Relaxed structures: I4/m Ta4N5(001) on Fm-3m SrS(100)

2 cells of Ta4N5(001) on 5 of SrS(100), with [1-10] along [01-3]; the film is strained by −1.6% and −1.6% in the plane and +1.0% along its normal. The learned potential PET-MAD placed the film on the substrate, for up to three pairs of terminations. DFT then relaxed up to 6 Å on each side of the interface, with the rest of the substrate held and the rest of the film rigid, and the same atoms of each slab alone.

The interface (60 N, 30 S, 30 Sr and 48 Ta atoms), relaxed in r2SCAN+rVV10:
168
Lattice="4.2603 8.5205 0 -8.5205 4.2603 0 0 0 43.2" pbc="T T F"
S -8.517 4.264 7.136
S -4.257 4.264 7.136
S 0.004 4.264 7.136
S -4.257 8.524 7.136
S 0.004 8.524 7.136
Sr -2.126 2.133 7.182
Sr -6.387 6.393 7.182
Sr -2.126 6.393 7.182
Sr 2.134 6.393 7.182
Sr -2.126 10.653 7.182
S -2.127 2.134 10.14
Sr -8.516 4.264 10.124
Sr -4.255 4.264 10.124
Sr 0.005 4.264 10.124
S -6.387 6.395 10.14
S -2.127 6.395 10.14
S 2.133 6.395 10.14
Sr -4.255 8.524 10.124
Sr 0.005 8.524 10.124
S -2.127 10.655 10.14
S 0 0 13.146
Sr -2.13 2.13 13.146
S -4.26 4.26 13.146
S 0 4.26 13.146
Sr -6.39 6.39 13.146
Sr -2.13 6.39 13.146
Sr 2.13 6.39 13.146
S -4.26 8.521 13.146
S 0 8.521 13.146
Sr -2.13 10.651 13.146
Sr 0 0 16.159
S -2.13 2.13 16.159
Sr -4.26 4.26 16.159
Sr 0 4.26 16.159
S -6.39 6.39 16.159
S -2.13 6.39 16.159
S 2.13 6.39 16.159
Sr -4.26 8.521 16.159
Sr 0 8.521 16.159
S -2.13 10.651 16.159
S -4.236 4.259 19.143
S -0.029 4.267 19.145
Sr -6.393 6.393 19.086
Sr -2.175 2.089 19.205
Sr -2.09 6.438 19.206
Sr 2.084 6.434 19.212
S -4.257 8.55 19.156
S -0.003 8.524 19.152
Sr -2.09 10.613 19.211
S -4.269 12.757 19.155
S -6.394 6.393 21.929
Sr 0.005 0.064 22.047
Sr 0.049 4.238 22.029
Sr -4.311 4.288 22.025
Sr -4.273 8.461 22.05
S -2.153 2.159 22.309
S -2.118 6.378 22.308
S 2.131 6.4 22.319
S -2.148 10.659 22.317
Sr -0.011 8.534 23.179
N -2.148 4.279 24.944
N -4.276 10.672 24.932
N 0.035 6.428 24.962
N -2.237 8.484 25
N 2.201 8.596 25.003
N -0.067 10.653 24.961
N -0.096 2.101 25.097
Ta -2.262 2.213 25.092
N -6.369 4.283 25.068
N 2.074 4.277 25.069
Ta -2.03 6.345 25.092
N -4.196 6.461 25.096
Ta 2.081 6.484 25.108
Ta -2.113 10.595 25.106
Ta -8.419 4.224 25.301
Ta 0.01 4.202 25.291
Ta -4.307 4.361 25.29
Ta -4.396 8.601 25.301
N -2.087 2.149 27.194
N -2.208 6.412 27.194
N 2.133 6.352 27.194
Ta -0.07 6.5 27.212
N -0.018 8.541 27.233
Ta 2.001 8.475 27.222
Ta -2.037 8.606 27.221
Ta 0.036 10.582 27.211
N -2.167 10.73 27.194
Ta 0.075 2.181 27.267
N -4.241 4.24 27.263
N -0.053 4.321 27.263
Ta -6.43 4.369 27.278
N -6.407 6.41 27.296
Ta -4.37 6.38 27.265
Ta -6.385 8.451 27.279
N 4.194 8.51 27.261
N -4.229 8.572 27.261
Ta -2.219 2.229 29.321
Ta -0.107 4.231 29.338
Ta -4.187 4.331 29.338
Ta -2.075 6.332 29.32
Ta 2.195 6.478 29.305
Ta -4.328 8.626 29.343
Ta -2.229 10.605 29.305
Ta -4.226 12.715 29.343
N -0.038 2.1 29.436
N -4.34 2.169 29.412
N -6.354 4.262 29.442
N -2.147 4.281 29.377
N 2.061 4.3 29.442
N 0.045 6.393 29.412
N -4.255 6.461 29.436
N -2.166 8.477 29.409
N 2.133 8.605 29.411
N -4.278 10.671 29.377
N -0.082 0.042 31.52
N -2.083 2.133 31.519
Ta 0.063 2.223 31.535
N -4.296 4.218 31.518
N 0 4.346 31.518
Ta -6.48 4.356 31.544
Ta -4.355 6.34 31.54
N 2.094 6.348 31.518
N -6.405 6.41 31.511
N -2.212 6.432 31.52
Ta -0.09 6.486 31.544
Ta -6.336 8.462 31.544
N -4.213 8.523 31.519
N -0.015 8.54 31.511
Ta 2.036 8.47 31.54
Ta -2.068 8.613 31.535
Ta 0.054 10.592 31.544
N -2.13 10.736 31.518
N -2.145 4.279 33.615
N -4.275 10.669 33.615
N 0.031 2.111 33.675
Ta -2.175 2.239 33.691
N 2.074 4.229 33.677
N -6.369 4.332 33.677
Ta -4.188 4.306 33.687
Ta -0.105 4.254 33.687
Ta -2.121 6.318 33.688
N -4.33 6.449 33.678
Ta 2.203 6.436 33.687
N 0.021 6.462 33.677
N -2.099 8.502 33.675
Ta -4.305 8.629 33.691
N 2.061 8.579 33.678
Ta -2.235 10.644 33.687
N -0.056 10.62 33.677
Ta -4.252 12.708 33.688
Ta -4.184 2.167 35.669
Ta -0.031 2.241 35.668
Ta -6.501 4.262 35.672
Ta -4.261 6.316 35.671
Ta -0.11 6.393 35.672
Ta 2.129 8.446 35.671
Ta -6.314 8.557 35.669
Ta -2.161 8.631 35.668
N -0.055 0.086 35.906
N -2.102 2.083 35.907
N -4.345 4.237 35.912
N 0.05 4.318 35.906
N 2.046 6.367 35.912
N -2.185 6.476 35.906
N -4.232 8.473 35.907
N -2.08 10.709 35.906
N -6.408 6.409 36.062
N -0.017 8.539 36.062

The strained slab of I4/m Ta4N5(001) alone (60 N and 48 Ta atoms), relaxed in r2SCAN+rVV10:
108
Lattice="4.2603 8.5205 0 -8.5205 4.2603 0 0 0 25.6" pbc="T T F"
N -2.154 4.291 7.168
N -4.284 10.682 7.168
N -0.129 2.102 7.401
N -4.337 2.184 7.365
N -6.36 4.269 7.363
N 2.054 4.314 7.365
N 0.031 6.399 7.363
N -4.177 6.481 7.402
N -2.259 8.492 7.401
N 2.213 8.611 7.402
Ta -2.279 2.192 7.578
Ta 0.013 4.207 7.583
Ta -8.417 4.261 7.578
Ta -4.32 4.375 7.583
Ta -2.027 6.391 7.578
Ta 2.07 6.505 7.583
Ta -4.409 8.582 7.578
Ta -2.117 10.598 7.583
N -2.108 2.185 9.565
Ta 0.085 2.204 9.602
N -4.241 4.25 9.572
N -0.065 4.331 9.571
Ta -6.442 4.38 9.605
N -6.413 6.421 9.619
Ta -4.392 6.377 9.601
N -2.199 6.396 9.565
N 2.149 6.38 9.572
Ta -0.052 6.51 9.605
Ta -6.385 8.461 9.605
Ta 1.999 8.507 9.601
N 4.191 8.526 9.565
N -4.238 8.576 9.565
Ta -2.045 8.595 9.602
N -0.023 8.551 9.619
Ta 0.005 10.591 9.605
N -2.195 10.721 9.571
Ta -2.215 2.247 11.671
Ta -0.11 4.233 11.662
N -2.153 4.291 11.736
Ta -4.195 4.35 11.663
Ta -2.09 6.335 11.669
Ta 2.195 6.48 11.663
Ta -4.345 8.638 11.671
Ta -2.241 10.624 11.662
N -4.283 10.681 11.736
Ta -4.22 12.725 11.669
N -0.05 2.105 11.772
N -4.34 2.181 11.778
N -6.356 4.273 11.778
N 2.05 4.311 11.778
N 0.035 6.403 11.778
N -4.255 6.478 11.773
N -2.18 8.495 11.772
N 2.135 8.608 11.773
N -0.087 0.052 13.865
N -2.089 2.143 13.864
Ta 0.057 2.233 13.88
N -4.302 4.228 13.863
Ta -6.486 4.366 13.889
N -0.005 4.356 13.863
N -6.411 6.42 13.856
Ta -4.361 6.35 13.885
N -2.217 6.443 13.865
N 2.088 6.358 13.863
Ta -0.095 6.496 13.889
Ta -6.342 8.473 13.888
N -4.219 8.534 13.864
Ta 2.03 8.48 13.885
Ta -2.073 8.623 13.88
N -0.02 8.55 13.856
Ta 0.048 10.603 13.888
N -2.136 10.747 13.863
N 0.025 2.122 16.02
Ta -2.181 2.249 16.036
N 2.068 4.24 16.021
N -6.375 4.342 16.022
Ta -4.193 4.316 16.032
N -2.151 4.289 15.96
Ta -0.111 4.264 16.032
Ta -2.127 6.328 16.033
Ta 2.197 6.447 16.032
N -4.335 6.46 16.023
N 0.016 6.472 16.022
N -2.105 8.512 16.02
Ta -4.311 8.64 16.036
N 2.055 8.59 16.023
N -0.062 10.63 16.021
N -4.281 10.68 15.96
Ta -2.241 10.654 16.032
Ta -4.257 12.719 16.033
Ta -4.19 2.178 18.014
Ta -0.037 2.251 18.013
Ta -6.506 4.273 18.017
Ta -4.267 6.327 18.016
Ta -0.116 6.403 18.017
Ta 2.123 8.457 18.016
Ta -6.32 8.568 18.014
Ta -2.167 8.642 18.013
N -0.061 0.097 18.251
N -2.107 2.093 18.251
N -4.35 4.247 18.256
N 0.045 4.329 18.251
N 2.04 6.377 18.256
N -2.191 6.487 18.251
N -4.237 8.484 18.251
N -2.086 10.719 18.251
N -6.413 6.419 18.406
N -0.023 8.549 18.406
